Relaxed structures: I4/mcm Zr2Si(001) on Fd-3m LiGa(100)

2 cells of Zr2Si(001) on 5 of LiGa(100), with [1-10] along [01-3]; the film is strained by +3.7% and +3.7% in the plane and −2.1% along its normal. The learned potential PET-MAD placed the film on the substrate, for up to three pairs of terminations. DFT then relaxed up to 6 Å on each side of the interface, with the rest of the substrate held and the rest of the film rigid, and the same atoms of each slab alone.

The interface (40 Ga, 40 Li, 20 Si and 40 Zr atoms), relaxed in r2SCAN+rVV10:
140
Lattice="4.341 8.682 0 -8.682 4.341 0 0 0 38.4" pbc="T T F"
Li -6.506 4.336 6.935
Li -2.165 4.336 6.935
Li -6.506 8.677 6.935
Li -2.165 8.677 6.935
Li 2.176 8.677 6.935
Ga -4.341 2.173 7.352
Ga 0 2.173 7.352
Ga -4.341 6.514 7.352
Ga 0 6.514 7.352
Ga -4.341 10.855 7.352
Li -2.169 2.171 8.9
Ga -8.681 4.341 8.852
Ga -4.34 4.341 8.852
Ga 0.002 4.341 8.852
Li -6.51 6.512 8.9
Li -2.169 6.512 8.9
Li 2.172 6.512 8.9
Ga -4.34 8.682 8.852
Ga 0.002 8.682 8.852
Li -2.169 10.853 8.9
Li -4.338 2.172 10.444
Li 0.003 2.172 10.444
Li -4.338 6.513 10.444
Li 0.003 6.513 10.444
Li -4.338 10.854 10.444
Ga -6.511 4.34 10.474
Ga -2.17 4.34 10.474
Ga 2.171 4.34 10.474
Ga -2.17 8.681 10.474
Ga 2.171 8.681 10.474
Li 0.001 0.001 12.007
Ga -2.17 2.17 12.024
Li -4.34 4.342 12.007
Li 0.001 4.342 12.007
Ga -6.511 6.511 12.024
Ga -2.17 6.511 12.024
Ga 2.171 6.511 12.024
Li -4.34 8.683 12.007
Li 0.001 8.683 12.007
Ga -2.17 10.852 12.024
Ga -4.345 2.192 13.575
Ga 0.025 2.168 13.573
Li -6.471 4.369 13.569
Li -2.21 4.391 13.586
Ga -4.341 6.512 13.562
Ga -0.024 6.515 13.573
Li -6.471 8.632 13.586
Li -2.21 8.655 13.569
Li 2.172 8.682 13.559
Ga -4.336 10.832 13.575
Ga 0 4.343 15.025
Li -2.226 2.231 15.099
Ga -8.658 4.354 15.083
Li 2.228 6.453 15.098
Ga -0.023 8.671 15.082
Li -2.171 10.855 15.105
Ga -4.342 4.401 15.194
Ga -4.34 8.625 15.194
Li -6.376 6.481 15.253
Li -2.305 6.544 15.252
Li -0.12 2.241 16.512
Li 0.121 6.446 16.512
Ga 2.171 8.682 16.616
Li -0.069 10.718 16.59
Li -4.271 10.99 16.597
Ga 2.107 4.3 16.669
Ga -2.108 4.386 16.67
Ga -6.493 4.316 16.759
Ga -2.188 8.711 16.756
Li -4.341 6.508 17.604
Li -0.007 0.03 18.032
Li -4.331 3.905 18.007
Li 0.006 8.662 18.032
Li -4.351 9.112 18.006
Ga -2.156 2.284 18.151
Ga 2.157 6.4 18.151
Ga -6.895 6.518 18.177
Ga -1.787 6.513 18.176
Li 0 4.344 18.308
Ga -2.169 10.854 18.511
Zr -2.53 4.641 20.207
Zr -6.237 4.728 20.17
Zr -2.444 8.301 20.171
Zr -6.153 8.39 20.208
Zr -0.29 1.826 20.299
Zr 0.29 6.863 20.298
Zr 0.393 10.581 20.269
Zr -4.733 11.131 20.268
Si 0 4.345 21.424
Si -4.341 6.515 21.409
Si 2.171 8.686 21.426
Si -2.17 10.856 21.465
Zr -1.888 2.586 22.746
Zr -4.627 3.955 22.726
Zr 1.888 6.104 22.746
Zr -1.781 6.222 22.739
Zr -6.901 6.809 22.739
Zr -0.412 8.972 22.737
Zr -4.054 9.076 22.725
Zr -3.928 12.74 22.736
Si 0.001 4.345 24.048
Si -4.341 6.515 24.026
Si 2.171 8.686 24.038
Si -2.17 10.857 24.038
Zr -0.282 1.784 25.343
Zr -2.561 4.628 25.344
Zr -6.232 4.738 25.341
Zr 0.28 6.908 25.341
Zr -2.453 8.295 25.343
Zr -6.118 8.402 25.343
Zr 0.394 10.573 25.343
Zr -4.732 11.139 25.344
Si 0.001 4.345 26.639
Si -4.34 6.515 26.634
Si 2.172 8.686 26.634
Si -2.17 10.857 26.639
Zr -1.896 2.58 27.949
Zr -4.617 3.941 27.947
Zr 1.894 6.112 27.947
Zr -1.766 6.238 27.948
Zr -4.066 9.092 27.949
Zr -3.936 12.75 27.948
Zr -6.914 6.792 27.952
Zr -0.402 8.962 27.952
Si 0 4.347 29.192
Si -4.34 6.516 29.184
Si 2.171 8.686 29.184
Si -2.171 10.858 29.192
Zr -0.373 1.816 30.52
Zr -6.142 4.705 30.522
Zr -2.526 4.721 30.523
Zr 0.369 6.875 30.522
Zr -6.152 8.31 30.52
Zr -2.543 8.328 30.52
Zr 0.359 10.481 30.52
Zr -4.697 11.232 30.523
Si 0 4.348 31.581
Si -4.339 6.515 31.602
Si 2.172 8.685 31.602
Si -2.17 10.859 31.581

The strained slab of I4/mcm Zr2Si(001) alone (20 Si and 40 Zr atoms), relaxed in r2SCAN+rVV10:
60
Lattice="4.341 8.682 0 -8.682 4.341 0 0 0 25.6" pbc="T T F"
Zr -0.274 1.769 7.138
Zr -2.578 4.62 7.137
Zr -6.245 4.755 7.139
Zr 0.266 6.925 7.139
Zr -2.445 8.28 7.138
Zr -6.104 8.419 7.139
Zr 0.407 10.589 7.139
Zr -4.749 11.131 7.137
Si -0.002 4.347 8.228
Si -4.343 6.518 8.228
Si 2.168 8.688 8.228
Si -2.172 10.859 8.228
Zr -1.876 2.571 9.559
Zr -4.639 3.954 9.558
Zr 1.872 6.124 9.558
Zr -1.779 6.221 9.559
Zr -6.907 6.815 9.558
Zr -0.396 8.985 9.558
Zr -4.047 9.083 9.559
Zr -3.949 12.733 9.559
Si -0.002 4.348 10.899
Si -4.343 6.518 10.904
Si 2.169 8.688 10.904
Si -2.172 10.859 10.899
Zr -0.284 1.786 12.193
Zr -2.564 4.63 12.194
Zr -6.234 4.74 12.191
Zr 0.277 6.911 12.191
Zr -2.455 8.297 12.193
Zr -6.12 8.405 12.193
Zr 0.392 10.575 12.193
Zr -4.734 11.142 12.194
Si -0.002 4.348 13.489
Si -4.342 6.518 13.484
Si 2.17 8.688 13.484
Si -2.172 10.859 13.489
Zr -1.898 2.583 14.799
Zr -4.619 3.944 14.797
Zr 1.892 6.114 14.797
Zr -1.768 6.241 14.798
Zr -6.916 6.794 14.802
Zr -0.404 8.964 14.802
Zr -4.069 9.094 14.799
Zr -3.939 12.752 14.798
Si -0.002 4.349 16.042
Si -4.343 6.518 16.035
Si 2.169 8.689 16.035
Si -2.173 10.861 16.042
Zr -0.375 1.818 17.37
Zr -6.144 4.707 17.372
Zr -2.529 4.723 17.374
Zr 0.367 6.878 17.372
Zr -6.154 8.312 17.37
Zr -2.546 8.33 17.37
Zr 0.357 10.483 17.37
Zr -4.699 11.235 17.374
Si -0.002 4.35 18.431
Si -2.172 10.862 18.431
Si -4.342 6.517 18.452
Si 2.17 8.688 18.452

The interface (40 Ga, 40 Li, 20 Si and 40 Zr atoms), relaxed in r2SCAN+rVV10:
140
Lattice="4.341 8.682 0 -8.682 4.341 0 0 0 38.4" pbc="T T F"
Li -6.506 4.336 6.828
Li -2.165 4.336 6.828
Li -6.506 8.677 6.828
Li -2.165 8.677 6.828
Li 2.176 8.677 6.828
Ga -4.341 2.173 7.245
Ga 0 2.173 7.245
Ga -4.341 6.514 7.245
Ga 0 6.514 7.245
Ga -4.341 10.855 7.245
Ga -8.681 4.341 8.745
Ga -4.34 4.341 8.745
Ga 0.002 4.341 8.745
Ga -4.34 8.682 8.745
Ga 0.002 8.682 8.745
Li -2.169 2.171 8.793
Li -6.51 6.512 8.793
Li -2.169 6.512 8.793
Li 2.172 6.512 8.793
Li -2.169 10.853 8.793
Li -4.338 2.172 10.337
Li 0.003 2.172 10.337
Li -4.338 6.513 10.337
Li 0.003 6.513 10.337
Li -4.338 10.854 10.337
Ga -6.511 4.34 10.367
Ga -2.17 4.34 10.367
Ga 2.171 4.34 10.367
Ga -2.17 8.681 10.367
Ga 2.171 8.681 10.367
Li 0.001 0.001 11.9
Ga -2.17 2.17 11.918
Li -4.34 4.342 11.9
Li 0.001 4.342 11.9
Ga -6.511 6.511 11.918
Ga -2.17 6.511 11.918
Ga 2.171 6.511 11.918
Li -4.34 8.683 11.9
Li 0.001 8.683 11.9
Ga -2.17 10.852 11.918
Li -6.519 4.343 13.446
Li -6.504 8.682 13.446
Ga -4.332 2.184 13.46
Ga 0.003 2.169 13.46
Li -2.171 4.34 13.485
Ga -4.343 6.518 13.459
Ga -0.009 6.503 13.46
Li -2.188 8.704 13.465
Li 2.189 8.659 13.464
Ga -4.342 10.855 13.474
Ga -0.004 0.015 15.038
Li -2.11 2.117 15.033
Ga -4.365 4.349 15.033
Ga 0.023 4.345 15.033
Li -6.51 6.514 14.985
Li 2.143 6.456 15.027
Li -2.229 6.562 15.034
Ga -4.339 8.677 15.037
Ga 0.001 8.687 14.954
Li -2.143 10.913 15.023
Ga -2.171 4.337 16.477
Li -0.1 6.601 16.521
Ga 2.111 8.617 16.519
Ga -2.112 8.757 16.516
Li 0.098 10.778 16.515
Li -4.339 10.858 16.531
Li 0.08 2.241 16.625
Ga -6.553 4.403 16.591
Li -4.415 6.458 16.627
Ga -6.472 8.627 16.592
Li -0.023 0.227 18.012
Li -4.484 4.33 18.014
Li 0.141 4.374 18.015
Li -4.32 8.476 18.015
Ga 1.937 6.525 18.126
Ga -1.937 10.857 18.126
Ga -2.217 1.948 18.191
Ga -2.125 6.764 18.201
Li -0.001 8.694 18.384
Ga -6.51 6.522 18.527
Si -2.171 4.357 19.136
Si -4.342 10.866 19.17
Zr -6.831 4.009 20.23
Zr -6.193 9.042 20.234
Zr -0.359 2.519 20.276
Zr -4.076 2.583 20.295
Zr -0.265 6.126 20.296
Zr -3.985 6.191 20.276
Zr 2.564 8.424 20.279
Zr -2.566 8.969 20.282
Si -0.001 8.696 21.446
Si -2.171 4.356 21.596
Si -6.513 6.526 21.571
Si -4.342 10.868 21.567
Zr -2.467 1.778 22.811
Zr 0.411 4.078 22.826
Zr -4.754 4.633 22.826
Zr -8.405 4.76 22.821
Zr 1.772 6.819 22.812
Zr -1.875 6.934 22.812
Zr -4.621 8.292 22.822
Zr -1.774 10.575 22.812
Si -2.172 4.356 24.124
Si -6.513 6.526 24.119
Si -0.001 8.697 24.128
Si -4.342 10.868 24.14
Zr -0.408 2.476 25.415
Zr -4.051 2.593 25.414
Zr -6.8 3.947 25.412
Zr -0.288 6.117 25.412
Zr -3.937 6.237 25.414
Zr 2.575 8.407 25.414
Zr -2.579 8.988 25.415
Zr -6.222 9.105 25.414
Si -2.172 4.357 26.68
Si -6.514 6.527 26.74
Si -0.002 8.698 26.74
Si -4.343 10.869 26.68
Zr -2.459 1.778 28.031
Zr 0.406 4.068 28.028
Zr -4.75 4.648 28.033
Zr -8.395 4.765 28.029
Zr 1.761 6.818 28.033
Zr -1.883 6.935 28.029
Zr -4.63 8.289 28.031
Zr -1.764 10.579 28.028
Si -2.17 4.357 29.235
Si -4.34 10.868 29.235
Si -6.512 6.527 29.371
Si -0.001 8.698 29.371
Zr -0.436 2.542 30.508
Zr -3.986 2.624 30.508
Zr -6.866 3.915 30.506
Zr -0.355 6.086 30.506
Zr -3.901 6.17 30.508
Zr 2.611 8.341 30.508
Zr -6.156 9.136 30.508
Zr -2.606 9.053 30.508
Si -2.167 4.356 31.671
Si -4.337 10.868 31.671

The strained slab of I4/mcm Zr2Si(001) alone (20 Si and 40 Zr atoms), relaxed in r2SCAN+rVV10:
60
Lattice="4.341 8.682 0 -8.682 4.341 0 0 0 25.6" pbc="T T F"
Si -2.176 4.363 6.541
Si -4.346 10.874 6.541
Zr -0.436 2.544 7.703
Zr -3.996 2.625 7.704
Zr -6.866 3.93 7.704
Zr -0.355 6.1 7.704
Zr -3.912 6.184 7.704
Zr 2.599 8.355 7.704
Zr -6.166 9.136 7.704
Zr -2.606 9.056 7.703
Si -6.515 6.534 8.797
Si -0.003 8.704 8.797
Si -2.175 4.363 8.955
Si -4.345 10.874 8.955
Zr -2.466 1.791 10.177
Zr 0.397 4.071 10.177
Zr -4.746 4.655 10.177
Zr -8.395 4.764 10.177
Zr 1.766 6.826 10.177
Zr -1.883 6.935 10.177
Zr -4.636 8.303 10.177
Zr -1.773 10.582 10.177
Si -2.175 4.363 11.52
Si -6.516 6.533 11.515
Si -0.004 8.704 11.515
Si -4.345 10.874 11.52
Zr -0.411 2.483 12.8
Zr -4.054 2.6 12.799
Zr -6.803 3.954 12.797
Zr -0.291 6.124 12.797
Zr -3.94 6.243 12.799
Zr 2.571 8.414 12.799
Zr -2.582 8.994 12.8
Zr -6.225 9.111 12.799
Si -2.175 4.364 14.065
Si -6.517 6.534 14.126
Si -0.005 8.704 14.126
Si -4.346 10.875 14.065
Zr -2.463 1.784 15.416
Zr 0.403 4.075 15.414
Zr -4.753 4.654 15.419
Zr -8.398 4.771 15.414
Zr 1.758 6.825 15.419
Zr -1.886 6.942 15.414
Zr -4.633 8.296 15.416
Zr -1.767 10.586 15.414
Si -2.173 4.363 16.62
Si -4.343 10.875 16.62
Si -6.515 6.534 16.757
Si -0.004 8.704 16.757
Zr -0.439 2.548 17.893
Zr -3.989 2.631 17.894
Zr -6.87 3.922 17.891
Zr -0.358 6.092 17.891
Zr -3.904 6.177 17.894
Zr 2.607 8.348 17.894
Zr -6.159 9.143 17.894
Zr -2.61 9.06 17.893
Si -2.17 4.363 19.056
Si -4.34 10.874 19.056

The interface (40 Ga, 40 Li, 20 Si and 40 Zr atoms), relaxed in r2SCAN+rVV10:
140
Lattice="4.341 8.682 0 -8.682 4.341 0 0 0 38.4" pbc="T T F"
Li -6.506 4.336 7.198
Li -2.165 4.336 7.198
Li -6.506 8.677 7.198
Li -2.165 8.677 7.198
Li 2.176 8.677 7.198
Ga -4.341 2.173 7.616
Ga 0 2.173 7.616
Ga -4.341 6.514 7.616
Ga 0 6.514 7.616
Ga -4.341 10.855 7.616
Ga -8.681 4.341 9.116
Ga -4.34 4.341 9.116
Ga 0.002 4.341 9.116
Ga -4.34 8.682 9.116
Ga 0.002 8.682 9.116
Li -2.169 2.171 9.164
Li -6.51 6.512 9.164
Li -2.169 6.512 9.164
Li 2.172 6.512 9.164
Li -2.169 10.853 9.164
Li -4.338 2.172 10.708
Li 0.003 2.172 10.708
Ga -6.511 4.34 10.737
Ga -2.17 4.34 10.737
Ga 2.171 4.34 10.737
Li -4.338 6.513 10.708
Li 0.003 6.513 10.708
Ga -2.17 8.681 10.737
Ga 2.171 8.681 10.737
Li -4.338 10.854 10.708
Li 0.001 0.001 12.27
Ga -2.17 2.17 12.288
Li -4.34 4.342 12.27
Li 0.001 4.342 12.27
Ga -6.511 6.511 12.288
Ga -2.17 6.511 12.288
Ga 2.171 6.511 12.288
Li -4.34 8.683 12.27
Li 0.001 8.683 12.27
Ga -2.17 10.852 12.288
Ga -4.328 2.167 13.825
Ga 0.017 2.2 13.806
Li -2.175 4.34 13.839
Ga 0.014 6.511 13.807
Li -6.506 8.646 13.834
Li 2.157 8.596 13.847
Li -6.519 4.399 13.911
Ga -4.406 6.521 13.86
Li -2.177 8.696 13.85
Ga -4.337 10.883 13.884
Li -2.11 2.088 15.252
Li -2.172 6.528 15.32
Ga -0.047 0.118 15.417
Ga -4.342 4.366 15.401
Ga 0.027 4.368 15.387
Ga -4.358 8.688 15.41
Ga -0.01 8.658 15.404
Li -2.022 10.838 15.404
Li 2.075 6.406 15.463
Li -6.749 6.622 15.658
Ga -6.526 4.362 16.84
Ga -2.183 4.403 16.841
Li -4.323 11.02 16.83
Ga -2.225 8.609 16.874
Ga 2.088 8.532 16.997
Li -0.115 6.496 17.084
Li -4.278 6.581 17.09
Ga -6.314 8.718 17.122
Li -3.728 2.19 17.212
Li -0.859 1.875 17.593
Li 0.171 3.984 17.989
Ga -1.76 10.8 18.046
Li -0.232 8.803 18.504
Ga -6.777 6.531 18.577
Li -8.422 4.345 18.732
Ga 2.087 6.549 18.739
Li -4.74 4.449 18.751
Li -4.257 9.45 18.77
Ga -2.084 6.862 18.932
Ga -2.35 3.386 19.136
Si 2.005 9.268 19.653
Si -4.577 6.987 19.878
Si -0.433 4.945 20.041
Si -2.657 11.46 20.087
Zr -4.34 2.301 20.854
Zr -0.504 2.331 20.939
Zr 2.188 4.5 20.856
Zr 0.083 7.422 20.994
Zr -6.434 5.243 21.131
Zr 3.586 7.348 21.106
Zr -2.732 8.821 21.076
Zr -2.91 5.177 21.196
Si 1.886 9.273 22.306
Si -0.298 4.87 22.398
Si -4.645 7.084 22.361
Si -2.446 11.352 22.424
Zr 0.105 0.262 23.622
Zr 1.486 3.006 23.612
Zr -2.172 3.088 23.646
Zr 1.591 6.657 23.61
Zr -2.056 6.794 23.637
Zr -0.671 9.507 23.625
Zr -4.367 9.617 23.64
Zr -4.904 4.468 23.658
Si -0.286 4.881 24.921
Si -4.627 7.052 24.926
Si 1.884 9.223 24.926
Si -2.456 11.393 24.921
Zr -0.569 2.32 26.218
Zr -4.234 2.427 26.218
Zr 2.277 4.598 26.218
Zr -2.848 5.164 26.219
Zr -6.519 5.275 26.216
Zr 3.663 7.335 26.219
Zr -0.007 7.445 26.216
Zr -2.739 8.832 26.218
Si -0.284 4.881 27.538
Si -4.625 7.052 27.533
Si 1.886 9.222 27.533
Si -2.455 11.393 27.538
Zr 0.104 0.234 28.85
Zr -4.934 4.495 28.849
Zr -2.066 6.746 28.85
Zr 1.577 6.666 28.849
Zr 1.498 3.018 28.853
Zr -2.15 3.101 28.852
Zr -0.672 9.529 28.853
Zr -4.321 9.612 28.852
Si -0.284 4.883 30.128
Si -4.626 7.053 30.128
Si 1.886 9.224 30.128
Si -2.454 11.394 30.128
Zr -0.565 2.306 31.258
Zr -4.219 2.444 31.257
Zr 2.293 4.615 31.257
Zr -2.859 5.156 31.258
Zr -6.529 5.288 31.257
Zr 3.652 7.327 31.258
Zr -0.018 7.458 31.257
Zr -2.736 8.818 31.258

The strained slab of I4/mcm Zr2Si(001) alone (20 Si and 40 Zr atoms), relaxed in r2SCAN+rVV10:
60
Lattice="4.341 8.682 0 -8.682 4.341 0 0 0 25.6" pbc="T T F"
Si -0.316 4.888 7.151
Si -4.657 7.058 7.151
Si 1.854 9.229 7.151
Si -2.487 11.4 7.151
Zr -4.296 2.354 8.225
Zr -0.68 2.356 8.225
Zr 2.215 4.525 8.225
Zr -6.465 5.249 8.226
Zr -2.848 5.251 8.225
Zr 0.047 7.42 8.226
Zr 3.663 7.422 8.225
Zr -2.85 8.868 8.225
Si -0.316 4.888 9.544
Si -4.657 7.059 9.545
Si 1.854 9.229 9.545
Si -2.487 11.4 9.544
Zr 0.087 0.27 10.796
Zr 1.45 2.994 10.796
Zr -2.21 3.122 10.796
Zr -4.934 4.484 10.796
Zr 1.577 6.655 10.796
Zr -2.083 6.781 10.796
Zr -0.72 9.506 10.796
Zr -4.381 9.633 10.796
Si -0.316 4.888 12.105
Si -4.657 7.058 12.11
Si 1.854 9.229 12.11
Si -2.486 11.399 12.105
Zr -0.599 2.326 13.402
Zr -4.264 2.433 13.402
Zr 2.247 4.604 13.402
Zr -2.878 5.17 13.403
Zr -6.549 5.281 13.4
Zr 3.633 7.341 13.403
Zr -0.037 7.451 13.4
Zr -2.769 8.838 13.402
Si -0.314 4.887 14.722
Si -4.655 7.058 14.717
Si 1.856 9.228 14.717
Si -2.485 11.399 14.722
Zr 0.074 0.24 16.034
Zr 1.468 3.024 16.037
Zr -2.18 3.107 16.036
Zr -4.964 4.501 16.033
Zr 1.547 6.672 16.033
Zr -2.097 6.752 16.034
Zr -0.702 9.535 16.037
Zr -4.351 9.618 16.036
Si -0.314 4.889 17.312
Si -4.656 7.059 17.312
Si 1.856 9.23 17.312
Si -2.484 11.4 17.312
Zr -0.596 2.312 18.442
Zr -4.249 2.45 18.441
Zr 2.263 4.621 18.441
Zr -2.889 5.162 18.442
Zr -6.559 5.294 18.441
Zr 3.622 7.333 18.442
Zr -0.048 7.464 18.441
Zr -2.766 8.824 18.442
